Relaxed point defects in Al2SiS (I-42d)

Each is one defect in a periodic cell, named by the atoms that it adds and removes. Nearby atoms may have rearranged, and its site needn't be the most stable one. Unless it was free, the lattice is the bulk crystal's, which may come from another functional.

One S vacancy (Al24S11Si12, charge -2), relaxed in r2SCAN:
47
Lattice="2.7728 -8.3184 -5.6315 2.7728 8.3184 -5.6315 8.3184 -2.7728 5.6315" pbc="T T T"
Si 5.568 -2.831 -8.539
Al 6.507 -1.045 -7.13
Al 4.542 1.002 -7.126
Al 4.172 -4.044 -7.03
Si 8.1 -2.527 -5.742
Si 2.973 2.512 -5.725
Si 2.774 -8.302 -5.622
S 5.572 -5.468 -5.617
Si 2.996 -2.502 -5.558
S 5.544 5.502 -5.619
Si 8.101 2.516 -5.531
Al 4.152 -6.858 -4.25
Al 12.477 -4.205 -4.261
Al 9.675 -1.357 -4.287
Al 6.987 -4.029 -4.195
Al 4.539 -0.954 -4.194
Al 6.601 0.942 -4.171
Al 4.142 4.024 -4.244
S 5.539 -8.267 -2.905
S 11.057 -2.804 -2.95
Si 2.751 -5.507 -2.847
Si 8.321 -5.498 -2.791
Si 2.766 -0.033 -2.773
Si 8.366 -0.033 -2.781
S 11.087 2.761 -2.804
Si 8.282 5.544 -2.806
S 5.571 -2.79 -2.703
S 5.523 2.754 -2.747
Al 9.71 -9.714 -1.424
Al 6.872 -6.887 -1.418
Al 4.172 -4.251 -1.382
Al 9.766 -4.148 -1.398
Al 1.387 -1.387 -1.372
Al 6.987 -1.41 -1.366
Al 9.814 1.245 -1.386
Al 4.115 1.392 -1.378
Al 6.795 4.27 -1.397
S 8.381 -8.235 -0.041
Si 5.545 -0.003 -0.015
S 8.288 2.764 -0.04
S 8.267 -2.862 0.075
Al 9.857 -6.776 1.376
Al 6.759 -4.302 1.431
Al 4.158 -1.375 1.397
Al 9.764 -1.425 1.418
Al 6.887 1.404 1.41
S 8.326 0.028 2.812

One S vacancy (Al24S11Si12, charge +1, atomic moments summing to 0.2 μB), relaxed in r2SCAN:
47
Lattice="2.7728 -8.3184 -5.6315 2.7728 8.3184 -5.6315 8.3184 -2.7728 5.6315" pbc="T T T"
Si 5.484 -2.766 -8.509
Al 6.928 -1.404 -7.168
Al 4.11 1.41 -7.163
Al 4.172 -4.156 -7.052
Si 2.79 -2.766 -5.66
S 5.562 -5.527 -5.637
Si 8.235 -2.698 -5.62
Si 2.803 2.738 -5.624
Si 8.306 2.723 -5.65
Al 4.168 -6.947 -4.278
Al 12.47 -4.14 -4.291
Al 9.675 -1.351 -4.258
Al 6.95 -4.153 -4.204
Al 4.148 4.183 -4.246
Al 4.06 -1.501 -4.075
Al 7.069 1.528 -4.003
S 5.566 -8.315 -2.872
Si 2.819 -5.57 -2.855
S 11.041 -2.772 -2.889
Si 8.326 -5.546 -2.81
Si 8.321 -0.06 -2.756
Si 2.793 0.047 -2.787
S 11.101 2.742 -2.823
S 5.522 2.841 -2.769
S 5.544 -2.823 -2.747
Al 9.718 -9.719 -1.441
Al 6.942 -6.944 -1.425
Al 4.136 -4.205 -1.382
Al 9.696 -4.159 -1.411
Al 1.407 -1.395 -1.43
Al 4.179 1.396 -1.372
Al 9.708 1.369 -1.392
Al 6.9 4.253 -1.383
Al 6.921 -1.406 -1.348
S 8.334 -8.327 -0.017
S 2.783 -2.778 -0.01
S 8.315 -2.797 0.029
Si 5.556 0.013 0.012
S 8.296 2.793 -0.027
Al 9.734 -6.943 1.399
Al 6.894 -4.203 1.422
Al 4.197 -1.39 1.397
Al 9.715 -1.396 1.408
Al 6.926 1.402 1.408
Si 5.548 -2.781 2.81
S 8.33 0.009 2.798
Si 8.336 -2.773 5.58

One S vacancy (Al24S11Si12, charge -1, atomic moments summing to 0.4 μB), relaxed in r2SCAN:
47
Lattice="2.7728 -8.3184 -5.6315 2.7728 8.3184 -5.6315 8.3184 -2.7728 5.6315" pbc="T T T"
Si 5.539 -2.774 -8.525
Al 6.613 -1.102 -7.073
Al 4.435 1.098 -7.067
Al 4.175 -4.054 -7.03
Si 8.149 -2.579 -5.712
Si 2.905 2.586 -5.691
S 5.578 -5.471 -5.621
Si 2.953 -2.561 -5.557
Si 8.139 2.548 -5.55
S 5.553 5.503 -5.63
Al 4.173 -6.884 -4.273
Al 12.471 -4.173 -4.29
Al 9.68 -1.356 -4.269
Al 6.987 -4.055 -4.183
Al 4.493 -1.039 -4.237
Al 6.628 1.024 -4.218
Al 4.133 4.085 -4.24
S 5.537 -8.278 -2.882
S 11.069 -2.79 -2.916
Si 2.78 -5.55 -2.848
Si 8.33 -5.511 -2.787
Si 2.798 -0.014 -2.78
Si 8.317 -0.045 -2.79
S 11.089 2.743 -2.809
S 5.508 2.766 -2.78
Si 8.294 5.544 -2.811
S 5.563 -2.79 -2.722
Al 9.72 -9.713 -1.433
Al 6.891 -6.899 -1.416
Al 4.173 -4.249 -1.388
Al 9.751 -4.154 -1.389
Al 1.411 -1.409 -1.404
Al 6.966 -1.421 -1.351
Al 9.754 1.278 -1.404
Al 4.133 1.404 -1.371
Al 6.819 4.251 -1.417
S 8.378 -8.261 -0.029
Si 0.027 0.011 -0.031
Si 5.543 0.002 -0.004
S 8.284 2.777 -0.039
S 8.274 -2.851 0.075
Al 9.825 -6.836 1.391
Al 6.783 -4.289 1.434
Al 4.161 -1.38 1.402
Al 9.75 -1.423 1.428
Al 6.896 1.403 1.412
S 8.337 0.034 2.811

One Si vacancy (Al24S12Si11, charge -4), relaxed in r2SCAN:
47
Lattice="2.7728 -8.3184 -5.6315 2.7728 8.3184 -5.6315 8.3184 -2.7728 5.6315" pbc="T T T"
Si 5.582 -2.608 -8.562
S 8.43 -0.075 -8.305
Al 4.146 -4.019 -7.216
Al 4.13 1.416 -7.099
Al 7.018 -1.429 -7.041
S 5.5 -5.425 -5.777
Si 2.831 2.833 -5.661
Si 8.325 -2.832 -5.58
S 11.068 -0.105 -5.561
S 5.514 -0.027 -5.624
Al 3.575 -7.137 -4.798
Al 13.182 -3.879 -4.752
Al 6.908 -4.237 -4.241
Al 4.024 -1.389 -4.197
Al 9.668 -1.417 -4.154
Al 6.928 1.384 -4.233
Al 4.192 4.258 -4.248
Si 2.801 -5.658 -2.946
S 11.036 2.673 -2.945
Si 8.307 -5.587 -2.791
S 5.494 -2.786 -2.83
Si 8.246 -0.031 -2.802
S 5.539 2.778 -2.826
S 10.988 -2.723 -2.697
Si 2.666 0.007 -2.742
Al 4.095 -4.235 -1.452
Al 9.709 1.371 -1.48
Al 9.653 -4.116 -1.397
Al 6.862 -1.354 -1.363
Al 4.089 1.408 -1.404
Al 6.989 4.164 -1.396
Al 6.979 -7.035 -1.347
Al 10.001 -10.34 -0.902
Al 1.213 -0.752 -0.877
Si 5.529 -5.573 -0.056
S 8.366 2.762 -0.092
Si 11.031 -5.574 -0.031
S 8.272 -2.744 0.043
Si 5.484 0.039 0.046
S 2.907 -2.76 0.075
Al 6.984 1.452 1.344
Al 9.653 -7.01 1.399
Al 6.874 -4.251 1.448
Al 9.757 -1.28 1.424
Al 4.268 -1.403 1.574
S 8.366 0.132 2.663
Si 5.704 -2.791 2.943

One Si vacancy (Al24S12Si11, charge +2), relaxed in r2SCAN:
47
Lattice="2.7728 -8.3184 -5.6315 2.7728 8.3184 -5.6315 8.3184 -2.7728 5.6315" pbc="T T T"
Si 5.614 -2.747 -8.502
Si 5.496 2.688 -8.488
Al 4.135 -4.06 -7.064
Al 6.914 -1.363 -7.033
Al 4.134 1.348 -7.026
S 5.494 -5.541 -5.676
Si 8.283 -2.78 -5.666
S 5.508 -0.014 -5.593
S 11.101 0.001 -5.615
Si 2.77 2.75 -5.626
Si 8.328 2.752 -5.618
Al 4.111 -6.957 -4.321
Al 12.518 -4.187 -4.261
Al 9.666 -1.409 -4.251
Al 6.91 -4.145 -4.232
Al 6.954 1.35 -4.225
Al 4.18 4.118 -4.244
Al 4.08 -1.393 -4.149
S 5.505 -8.33 -2.911
S 11.133 -2.788 -2.912
Si 8.31 -5.523 -2.848
S 5.525 -2.775 -2.812
Si 8.338 -0.023 -2.825
S 5.562 2.761 -2.831
Si 8.373 5.493 -2.786
Si 2.714 0.049 -2.726
S 11.117 2.82 -2.704
Al 6.922 -6.901 -1.466
Al 4.189 -4.239 -1.467
Al 9.628 -9.631 -1.436
Al 9.688 -4.171 -1.428
Al 6.951 -1.381 -1.41
Al 9.715 1.343 -1.413
Al 4.182 1.404 -1.397
Al 6.91 4.163 -1.413
Al 1.405 -1.339 -1.278
Si 11.069 -5.504 0.006
S 2.805 -2.781 0.023
S 8.332 -2.768 0.006
Si 5.585 0.024 -0.019
S 8.366 2.808 -0.039
Al 9.734 -6.897 1.433
Al 6.969 -4.176 1.4
Al 4.257 -1.363 1.418
Al 9.705 -1.382 1.424
Al 6.921 1.418 1.406
S 8.323 0.008 2.871

One Si vacancy (Al24S12Si11, charge -2), loosely relaxed in r2SCAN:
47
Lattice="2.7728 -8.3184 -5.6315 2.7728 8.3184 -5.6315 8.3184 -2.7728 5.6315" pbc="T T T"
Si 5.616 -2.783 -8.498
Al 4.17 -4.057 -7.069
Al 4.172 1.355 -7.087
Al 6.941 -1.401 -7.028
Si 8.347 -2.787 -5.653
Si 2.793 2.741 -5.666
Si 8.316 2.7 -5.666
S 5.587 -5.417 -5.646
S 5.625 5.463 -5.555
S 5.457 -0.052 -5.547
Al 12.907 -4.271 -4.639
Al 4.22 -6.997 -4.349
Al 4.228 4.122 -4.259
Al 6.946 -4.098 -4.207
Al 9.767 -1.454 -4.249
Al 6.969 1.306 -4.236
Al 3.886 -1.379 -4.005
Si 2.807 -5.634 -2.894
S 11.221 -2.832 -2.946
S 11.028 2.648 -2.94
S 5.616 -8.345 -2.77
Si 8.319 -5.522 -2.835
S 5.473 -2.771 -2.785
Si 8.334 -0.115 -2.847
S 5.57 2.703 -2.827
Si 2.413 0.002 -2.526
Al 9.911 -9.761 -1.456
Al 9.747 -4.147 -1.467
Al 9.739 1.308 -1.516
Al 6.967 4.165 -1.452
Al 6.988 -6.967 -1.409
Al 4.102 -4.245 -1.383
Al 6.908 -1.383 -1.392
Al 4.074 1.37 -1.409
Al 0.702 -0.165 -0.594
S 8.363 2.738 -0.101
S 8.388 -8.395 -0.039
Si 11.059 -5.53 0.014
S 8.317 -2.778 -0.02
Si 5.504 0.01 -0.013
Al 6.905 1.45 1.326
Al 9.686 -6.973 1.402
Al 6.913 -4.258 1.401
Al 4.206 -1.462 1.412
Al 9.728 -1.357 1.43
S 8.319 0.137 2.715
Si 5.628 -2.789 2.819

One Si vacancy (Al24S12Si11, charge -3, atomic moments summing to 0.3 μB), loosely relaxed in r2SCAN:
47
Lattice="2.7728 -8.3184 -5.6315 2.7728 8.3184 -5.6315 8.3184 -2.7728 5.6315" pbc="T T T"
Si 5.555 -2.536 -8.617
S 8.432 -0.076 -8.323
Al 4.134 -3.95 -7.236
Al 4.139 1.389 -7.098
Al 6.981 -1.404 -7.049
S 5.481 -5.406 -5.805
Si 8.318 2.747 -5.652
Si 2.835 2.804 -5.65
Si 8.294 -2.83 -5.615
S 5.491 -0.025 -5.591
S 11.057 -0.113 -5.549
Al 3.758 -7.063 -4.876
Al 13.034 -4.027 -4.936
Al 6.89 -4.217 -4.243
Al 3.994 -1.393 -4.171
Al 9.627 -1.443 -4.153
Al 6.915 1.385 -4.232
Al 4.166 4.264 -4.246
Si 2.826 -5.722 -2.971
S 11.056 2.636 -2.928
Si 8.295 -5.564 -2.799
S 5.489 -2.785 -2.822
Si 8.235 -0.031 -2.807
S 5.532 2.8 -2.83
S 10.976 -2.721 -2.709
Si 2.618 -0.015 -2.697
Al 4.128 -4.276 -1.476
Al 9.722 1.325 -1.484
Al 6.973 -7.015 -1.363
Al 9.638 -4.107 -1.394
Al 6.857 -1.35 -1.361
Al 4.087 1.408 -1.416
Al 6.987 4.178 -1.401
Al 9.878 -10.168 -0.794
Al 1.355 -0.945 -0.76
S 8.391 2.76 -0.092
Si 11.02 -5.556 -0.031
S 8.271 -2.732 0.038
Si 5.502 0.07 0.036
S 2.926 -2.749 0.089
Al 9.69 -7.022 1.398
Al 9.747 -1.301 1.438
Al 6.982 1.457 1.373
Al 6.916 -4.244 1.462
Al 4.327 -1.379 1.583
S 8.375 0.133 2.697
Si 5.754 -2.779 2.972

One Si vacancy (Al24S12Si11, charge +1, atomic moments summing to 0.3 μB), relaxed in r2SCAN:
47
Lattice="2.7728 -8.3184 -5.6315 2.7728 8.3184 -5.6315 8.3184 -2.7728 5.6315" pbc="T T T"
Si 5.552 2.65 -8.551
Si 5.624 -2.778 -8.487
S 8.342 -0.029 -8.441
Al 4.169 1.338 -7.075
Al 4.176 -4.035 -7.017
Al 6.918 -1.392 -7.006
S 5.545 -5.495 -5.651
Si 8.31 -2.791 -5.645
S 5.491 -0.03 -5.561
Si 2.798 2.726 -5.642
Si 8.281 2.798 -5.614
S 5.525 5.572 -5.58
Al 12.819 -4.259 -4.548
Al 4.202 -7.067 -4.362
Al 6.918 -4.125 -4.209
Al 9.731 -1.479 -4.228
Al 6.978 1.316 -4.228
Al 4.201 4.093 -4.221
Al 3.994 -1.367 -4.063
S 11.259 -2.841 -3.001
Si 8.324 -5.516 -2.839
S 5.503 -2.765 -2.792
Si 8.354 -0.086 -2.838
S 5.576 2.711 -2.814
S 11.095 2.768 -2.769
Si 8.379 5.454 -2.805
Si 2.551 -0.006 -2.575
Al 9.353 -9.32 -1.749
Al 4.12 -4.216 -1.464
Al 9.764 -4.151 -1.48
Al 9.737 1.307 -1.465
Al 6.894 -6.859 -1.436
Al 6.944 -1.386 -1.391
Al 4.132 1.383 -1.388
Al 6.911 4.14 -1.399
Al 1.115 -1.097 -0.832
S 8.377 2.762 -0.079
S 8.3 -8.282 0.011
Si 11.07 -5.491 0.022
S 8.351 -2.778 -0.006
Si 5.557 0.011 -0.002
Al 6.92 1.469 1.343
Al 7.014 -4.21 1.388
Al 4.229 -1.407 1.421
Al 9.739 -1.403 1.437
Al 9.735 -6.884 1.46
S 8.324 0.094 2.817

One Si vacancy (Al24S12Si11, charge -1, atomic moments summing to 0.3 μB), loosely relaxed in r2SCAN:
47
Lattice="2.7728 -8.3184 -5.6315 2.7728 8.3184 -5.6315 8.3184 -2.7728 5.6315" pbc="T T T"
Si 5.605 -2.724 -8.556
Al 4.168 -4.025 -7.093
Al 4.187 1.361 -7.086
Al 6.926 -1.387 -7.033
S 5.587 -5.407 -5.671
Si 8.329 -2.786 -5.67
Si 2.79 2.738 -5.668
Si 8.312 2.712 -5.665
S 5.457 -0.05 -5.551
S 5.597 5.523 -5.574
Al 12.724 -4.176 -4.591
Al 4.292 -6.998 -4.317
Al 9.738 -1.44 -4.269
Al 4.215 4.143 -4.284
Al 6.943 -4.094 -4.212
Al 6.961 1.313 -4.244
Al 3.902 -1.39 -4.017
S 11.216 -2.822 -2.981
Si 2.829 -5.641 -2.898
Si 8.326 -0.101 -2.85
S 11.061 2.653 -2.915
S 5.639 -8.353 -2.762
Si 8.317 -5.517 -2.836
S 5.485 -2.764 -2.789
S 5.546 2.714 -2.844
Si 2.444 0.003 -2.541
Al 9.735 -4.148 -1.461
Al 9.744 1.305 -1.52
Al 6.93 4.138 -1.451
Al 9.817 -9.842 -1.429
Al 6.993 -6.954 -1.407
Al 4.111 -4.218 -1.396
Al 6.918 -1.382 -1.39
Al 4.086 1.384 -1.406
Al 0.853 -0.29 -0.55
S 8.347 2.734 -0.094
S 8.405 -8.409 -0.034
Si 11.062 -5.522 0.005
S 8.32 -2.78 -0.01
Si 5.519 0.016 -0.012
Al 9.714 -6.971 1.408
Al 6.949 -4.283 1.394
Al 4.224 -1.45 1.412
Al 9.726 -1.364 1.431
Al 6.907 1.425 1.368
Si 5.614 -2.849 2.803
S 8.314 0.067 2.797

One Al vacancy (Al23S12Si12, charge -3), loosely relaxed in r2SCAN:
47
Lattice="2.7728 -8.3184 -5.6315 2.7728 8.3184 -5.6315 8.3184 -2.7728 5.6315" pbc="T T T"
Si 5.527 -2.715 -8.499
S 8.357 -0.081 -8.346
Al 4.207 1.49 -7.164
Al 4.2 -4.113 -7.06
Al 6.98 -1.424 -7.053
S 5.584 -5.455 -5.757
Si 2.797 2.772 -5.663
Si 8.323 -2.797 -5.599
S 5.525 -0.012 -5.632
S 11.08 -0.007 -5.614
Si 2.972 -7.844 -5.212
Al 12.649 -4.027 -4.373
Al 6.919 -4.227 -4.28
Al 6.95 1.374 -4.26
Al 4.145 4.222 -4.26
Al 4.086 -1.394 -4.214
Al 9.696 -1.39 -4.22
Si 2.921 -5.895 -3.172
S 5.506 -2.817 -2.86
S 5.549 2.78 -2.852
S 11.059 2.76 -2.852
Si 8.276 -5.588 -2.804
S 11.06 -2.789 -2.815
Si 8.288 -0.023 -2.807
Si 2.714 -0.034 -2.743
Al 3.983 -4.363 -1.613
Al 6.883 -7.007 -1.408
Al 9.686 -4.199 -1.421
Al 6.867 -1.393 -1.414
Al 4.104 1.431 -1.396
Al 9.715 1.377 -1.443
Al 6.943 4.179 -1.408
Al 9.773 -9.833 -1.252
Al 1.254 -1.142 -1.09
Si 5.482 -5.535 -0.083
Si 11.058 -5.584 0.007
S 8.301 -2.78 -0.009
S 2.791 -2.726 0.041
Si 5.496 0.001 0.004
S 8.335 2.769 -0.019
Al 6.879 -4.223 1.39
Al 9.751 -1.378 1.427
Al 6.912 1.377 1.405
Al 9.781 -7.008 1.526
Al 4.173 -1.371 1.523
S 8.32 0.007 2.802
Si 5.621 -2.791 2.853

One Al vacancy (Al23S12Si12, charge -1), loosely relaxed in r2SCAN:
47
Lattice="2.7728 -8.3184 -5.6315 2.7728 8.3184 -5.6315 8.3184 -2.7728 5.6315" pbc="T T T"
Si 5.485 2.223 -8.927
Si 5.485 -2.703 -8.459
S 8.358 -0.11 -8.315
Al 4.157 1.327 -7.088
Al 4.17 -4.105 -7.048
Al 6.948 -1.442 -7.031
S 5.577 -5.471 -5.79
Si 8.34 -2.816 -5.651
Si 8.264 2.73 -5.692
Si 2.837 2.794 -5.674
S 5.48 -0.062 -5.589
S 11.002 -0.051 -5.626
S 5.521 5.719 -5.453
Si 2.777 -7.722 -5.122
Al 6.956 -4.246 -4.352
Al 6.886 1.365 -4.259
Al 12.492 -4.004 -4.186
Al 4.03 -1.457 -4.176
Al 9.589 -1.398 -4.198
Al 4.116 4.285 -4.238
S 5.513 -2.885 -2.922
S 11.05 2.681 -2.9
S 5.576 2.864 -2.871
Si 8.252 -5.609 -2.822
S 10.958 -2.796 -2.767
Si 8.23 -0.001 -2.791
Si 2.756 0.042 -2.743
Al 4.459 -4.848 -2.071
Al 9.722 1.362 -1.463
Al 4.193 1.504 -1.457
Al 6.891 -7.029 -1.409
Al 9.612 -4.235 -1.396
Al 6.853 -1.41 -1.391
Al 7.009 4.211 -1.431
Al 9.762 -9.668 -1.331
Al 1.775 -0.681 -0.656
Si 11.013 -5.606 0.008
S 8.303 -2.77 -0.007
Si 5.493 0.031 -0.015
S 8.384 2.825 -0.007
Al 9.655 -7.037 1.403
Al 6.933 -4.231 1.366
Al 9.757 -1.345 1.413
Al 6.921 1.408 1.372
Al 4.222 -1.359 1.551
Si 5.709 -2.783 2.84
S 8.327 0.039 2.782

One Al vacancy (Al23S12Si12, charge -2, atomic moments summing to 0.3 μB), loosely relaxed in r2SCAN:
47
Lattice="2.7728 -8.3184 -5.6315 2.7728 8.3184 -5.6315 8.3184 -2.7728 5.6315" pbc="T T T"
Si 5.582 2.341 -8.83
Si 5.531 -2.727 -8.492
S 8.353 -0.102 -8.376
Al 4.201 -4.119 -7.058
Al 6.979 -1.433 -7.058
Al 4.175 1.38 -7.122
S 5.577 -5.472 -5.756
Si 2.818 2.77 -5.673
Si 8.317 -2.806 -5.616
S 5.525 -0.036 -5.617
S 11.031 -0.003 -5.618
Si 2.881 -7.804 -5.185
Al 6.924 -4.233 -4.295
Al 12.569 -4.011 -4.257
Al 4.148 4.213 -4.26
Al 4.079 -1.411 -4.208
Al 9.648 -1.392 -4.215
Al 6.933 1.378 -4.248
S 5.512 -2.827 -2.865
Si 8.273 -5.593 -2.82
S 11.011 -2.804 -2.792
Si 2.747 0.005 -2.762
Si 8.287 0 -2.8
S 5.558 2.809 -2.843
S 11.106 2.784 -2.78
Al 4.083 -4.435 -1.675
Al 6.87 -7.008 -1.444
Al 9.648 -4.223 -1.403
Al 6.881 -1.391 -1.41
Al 4.136 1.45 -1.404
Al 9.721 1.382 -1.425
Al 6.965 4.197 -1.41
Al 9.755 -9.728 -1.288
Al 1.381 -1.063 -1.05
Si 5.507 -5.559 -0.06
Si 11.056 -5.585 0
S 2.789 -2.754 0.001
S 8.305 -2.778 -0.001
Si 5.518 0.016 -0.009
S 8.364 2.808 -0.002
Al 6.912 -4.218 1.406
Al 9.755 -1.371 1.411
Al 6.925 1.393 1.396
Al 9.735 -7.012 1.457
Al 4.203 -1.375 1.491
S 8.332 0.017 2.791
Si 5.646 -2.779 2.852

One interstitial S atom (Al24S13Si12, charge -2), loosely relaxed in r2SCAN:
49
Lattice="2.7728 -8.3184 -5.6315 2.7728 8.3184 -5.6315 8.3184 -2.7728 5.6315" pbc="T T T"
Si 5.486 -0.236 -11.094
Si 5.542 2.746 -8.425
Si 6.013 -2.808 -8.005
Al 4.089 -4.162 -7.234
Al 4.147 1.5 -6.895
Al 7.236 -1.232 -6.808
Si 2.802 -2.831 -5.67
S 5.52 -5.612 -5.616
Si 8.459 -2.87 -5.581
S 11.131 -0.064 -5.629
S 5.571 0.02 -5.585
Al 6.887 -4.172 -4.267
Al 4.114 -6.982 -4.243
Al 9.849 -1.545 -4.2
Al 4.126 -1.435 -4.24
Al 7.006 1.339 -4.222
Al 4.073 4.262 -4.227
Al 12.812 -4.286 -3.7
S 5.43 2.678 -3.024
Si 8.32 -5.472 -2.891
Si 8.378 -0.148 -2.931
S 5.628 -8.266 -2.833
S 5.531 -2.779 -2.838
Si 2.75 -0.076 -2.84
S 11.226 -2.765 -2.633
Al 6.69 4.233 -1.791
Al 7.047 -6.906 -1.456
Al 4.116 1.341 -1.458
Al 9.589 1.359 -1.531
Al 4.18 -4.197 -1.425
Al 9.735 -4.195 -1.412
Al 1.355 -1.409 -1.398
Al 6.97 -1.375 -1.443
Al 9.643 -10.005 -1.267
S 8.087 2.873 -0.718
Si 5.631 0.099 -0.089
Si 5.586 -5.593 -0.043
S 2.821 -2.755 -0.031
S 8.329 -2.783 -0.015
Si 10.955 0.103 0.051
Al 6.934 1.803 1.034
Al 4.244 -1.261 1.304
Al 9.75 -6.956 1.394
Al 6.893 -4.157 1.364
Al 9.67 -1.391 1.501
S 8.975 2.075 1.921
S 8.304 -5.567 2.748
Si 5.488 -2.723 2.682
S 8.349 -0.466 3.16

One interstitial S atom (Al24S13Si12, charge -1, atomic moments summing to 0.4 μB), loosely relaxed in r2SCAN:
49
Lattice="2.7728 -8.3184 -5.6315 2.7728 8.3184 -5.6315 8.3184 -2.7728 5.6315" pbc="T T T"
Al 4.584 -1.375 -9.195
Si 5.526 2.727 -8.44
Si 6.167 -2.945 -7.856
Al 4.117 -4.187 -7.127
Al 7.077 -0.956 -6.924
Al 4.061 1.535 -6.942
Si 8.139 -2.868 -5.893
S 11.095 -0.065 -5.683
S 5.533 -5.629 -5.613
S 5.477 0.072 -5.586
Si 2.747 8.077 -5.455
Al 9.65 -1.548 -4.431
Al 4.116 -6.957 -4.278
Al 6.88 -4.172 -4.273
Al 4.098 -1.463 -4.204
Al 6.997 1.323 -4.235
Al 4.129 4.219 -4.24
S 11.925 -6.137 -3.585
Si 8.355 -0.181 -2.954
S 5.446 2.645 -3.023
S 5.634 -8.223 -2.891
Si 8.372 -5.447 -2.916
S 11.07 2.735 -2.872
S 5.536 -2.79 -2.821
Si 2.765 -0.07 -2.8
S 11.178 -2.732 -2.685
Al 6.747 4.154 -1.787
Al 7.058 -6.867 -1.487
Al 9.574 1.346 -1.546
Al 4.178 -4.227 -1.437
Al 9.759 -4.17 -1.414
Al 1.371 -1.441 -1.387
Al 6.97 -1.39 -1.418
Al 4.168 1.305 -1.413
Al 9.665 -9.992 -1.27
S 8.112 2.847 -0.631
Si 5.585 -5.609 -0.047
Si 11.098 -5.61 -0.018
S 2.833 -2.787 -0.036
S 8.351 -2.796 -0.002
Si 5.684 0.09 -0.013
Si 10.933 0.119 0.065
Al 7.075 1.725 1.166
Al 4.273 -1.314 1.308
Al 9.719 -6.977 1.395
Al 6.909 -4.174 1.362
Al 9.677 -1.401 1.518
Si 5.515 -2.76 2.712
S 8.311 -0.396 3.121

One interstitial Si atom (Al24S12Si13, charge +2), loosely relaxed in r2SCAN:
49
Lattice="2.7728 -8.3184 -5.6315 2.7728 8.3184 -5.6315 8.3184 -2.7728 5.6315" pbc="T T T"
Si 5.609 -2.711 -8.366
Al 8.02 -1.997 -7.82
Al 4.126 -4.186 -7.022
Al 4.142 1.515 -6.987
Si 5.976 -2.158 -6.061
S 5.528 -5.53 -5.62
Si 8.23 2.804 -5.636
Si 8.352 -2.741 -5.513
S 5.457 0.077 -5.535
Si 2.74 2.872 -5.546
Al 4.031 -6.86 -4.26
Al 6.829 -4.109 -4.169
Al 4.085 -1.367 -4.161
Al 9.742 -1.254 -4.173
Al 6.952 1.394 -4.188
Al 4.253 4.174 -4.199
Al 12.504 -4.028 -4.139
S 5.603 -8.181 -2.975
Si 2.713 -5.466 -2.822
Si 8.288 -5.45 -2.814
S 11.072 -2.692 -2.76
Si 2.723 0.032 -2.78
Si 8.336 0.05 -2.767
S 5.535 2.767 -2.751
Si 8.082 5.607 -2.764
S 5.531 -2.719 -2.732
Al 9.567 -9.664 -1.386
Al 6.92 -6.814 -1.393
Al 4.111 -4.128 -1.413
Al 9.644 -4.098 -1.376
Al 6.975 -1.359 -1.391
Al 1.307 -1.325 -1.422
Al 4.115 1.362 -1.375
Al 9.716 1.451 -1.379
Al 6.92 4.08 -1.3
Si 11.008 -11.043 -0.036
S 8.285 -8.227 0.006
Si 11.083 -5.476 -0.041
S 2.735 -2.702 -0.036
Si 5.643 0.088 -0.041
S 8.274 -2.725 0.079
S 8.358 2.832 0.109
Al 4.188 -1.247 1.24
Al 9.691 -6.827 1.401
Al 6.76 -4.101 1.405
Al 9.689 -1.34 1.462
Al 6.894 1.451 1.474
S 8.238 -5.449 2.794
S 8.248 0.018 2.85

One interstitial Si atom (Al24S12Si13, charge +4), relaxed in r2SCAN:
49
Lattice="2.7728 -8.3184 -5.6315 2.7728 8.3184 -5.6315 8.3184 -2.7728 5.6315" pbc="T T T"
Al 4.845 -0.261 -8.911
Si 5.526 2.488 -8.552
Si 5.573 -2.745 -8.438
Al 4.095 -4.196 -7.033
Al 6.928 -1.133 -6.988
Al 4.019 1.639 -6.837
S 5.514 -5.609 -5.687
Si 8.17 -2.805 -5.725
S 11.092 -0.13 -5.697
Si 8.37 2.638 -5.664
Si 2.764 -2.828 -5.617
S 5.439 0.09 -5.552
Al 4.302 -7.104 -4.319
Al 9.616 -1.442 -4.316
Al 6.887 -4.191 -4.235
Al 4.097 -1.446 -4.194
Al 6.968 1.364 -4.195
Al 4.373 4.225 -4.142
S 5.639 -8.379 -2.887
Si 8.345 -5.511 -2.854
Si 8.246 -0.161 -2.865
S 11.118 2.631 -2.917
Si 8.348 5.403 -2.892
S 5.48 -2.864 -2.829
Si 2.717 0.01 -2.846
S 5.559 2.728 -2.808
S 11.009 -2.603 -2.59
Al 9.58 1.331 -1.606
Al 9.624 -9.839 -1.46
Al 7.017 -6.957 -1.468
Al 4.225 -4.399 -1.486
Al 1.478 -1.607 -1.533
Al 6.891 4.202 -1.451
Al 9.685 -4.212 -1.358
Al 6.881 -1.492 -1.411
Al 4.15 1.319 -1.426
S 2.869 -2.891 -0.102
Si 5.565 -0.022 -0.055
S 8.269 2.675 -0.113
S 8.329 -2.78 0.002
Si 11.037 5.315 -0.04
Si 10.961 0.348 0.208
Si 10.349 3.099 0.621
Al 9.73 -7.11 1.31
Al 6.968 -4.248 1.327
Al 4.287 -1.465 1.337
Al 9.625 -1.346 1.433
Al 6.862 1.324 1.438
S 8.261 -0.053 2.878
